Relaxed structures: P-3m1 SrMg2As2(0001) on P63/mmc BN(0001)

1 cell of SrMg2As2(0001) on 3 of BN(0001), with [2-1-10] along [1-100]; the film is strained by −1.5% and −1.5% in the plane and +0.9% along its normal. The learned potential PET-MAD placed the film on the substrate, for up to three pairs of terminations. DFT then relaxed up to 6 Å on each side of the interface, with the rest of the substrate held and the rest of the film rigid, and the same atoms of each slab alone.

The interface (6 As, 18 B, 6 Mg, 18 N and 3 Sr atoms), relaxed in r2SCAN+rVV10:
51
Lattice="0 4.3341 0 -3.7534 -2.1671 0 0 0 53.76" pbc="T T F"
B -3.737 -0.722 7.036
N -3.737 0.723 7.035
N -1.235 0.723 7.035
B -2.486 1.445 7.036
N -2.486 2.89 7.035
B -1.234 3.612 7.036
B -1.261 0.713 10.359
N -2.512 1.436 10.359
N -0.01 1.436 10.359
B -2.512 2.88 10.359
B -0.01 2.88 10.359
N -1.261 3.603 10.359
N -2.502 -1.445 13.727
B -1.251 -0.722 13.727
N -1.251 0.722 13.727
B -2.502 1.445 13.727
B 0 1.445 13.727
N 0 2.889 13.727
B -2.502 -1.445 16.963
N -1.251 -0.722 16.963
B -1.251 0.722 16.963
N -2.502 1.445 16.963
N 0 1.445 16.963
B 0 2.889 16.963
N -2.499 -1.431 20.284
B -3.75 -0.709 20.282
B -1.248 -0.709 20.284
N -3.75 0.736 20.285
N -1.248 0.736 20.285
B -2.499 1.458 20.286
N -2.509 1.479 23.527
B -2.504 -1.417 23.608
N -1.258 -0.688 23.596
B -1.265 0.755 23.608
B -0.004 2.931 23.608
N -0.007 1.479 23.693
Mg -0.009 1.475 26.569
As -2.511 1.475 27.218
Sr -1.259 -0.691 29.237
As -0.008 1.477 31.195
Mg -2.51 1.478 32.013
Mg -0.008 1.476 33.915
As -2.509 1.477 34.733
Sr -1.258 -0.691 36.692
As -0.007 1.478 38.651
Mg -2.51 1.478 39.468
Mg -0.008 1.476 41.37
As -2.509 1.477 42.188
Sr -1.256 -0.689 44.127
As -0.007 1.475 46.152
Mg -2.511 1.477 46.773

The strained slab of P-3m1 SrMg2As2(0001) alone (6 As, 6 Mg and 3 Sr atoms), relaxed in r2SCAN+rVV10:
15
Lattice="0 4.3341 0 -3.7534 -2.1671 0 0 0 33.6" pbc="T T F"
Mg -0.013 1.474 6.717
As -2.514 1.474 7.344
Sr -1.26 -0.693 9.364
As -0.007 1.473 11.303
Mg -2.509 1.474 12.122
Mg -0.006 1.472 14.024
As -2.508 1.472 14.843
Sr -1.257 -0.695 16.802
As -0.006 1.474 18.761
Mg -2.509 1.474 19.578
Mg -0.006 1.472 21.48
As -2.508 1.472 22.298
Sr -1.254 -0.693 24.237
As -0.006 1.471 26.261
Mg -2.509 1.473 26.883
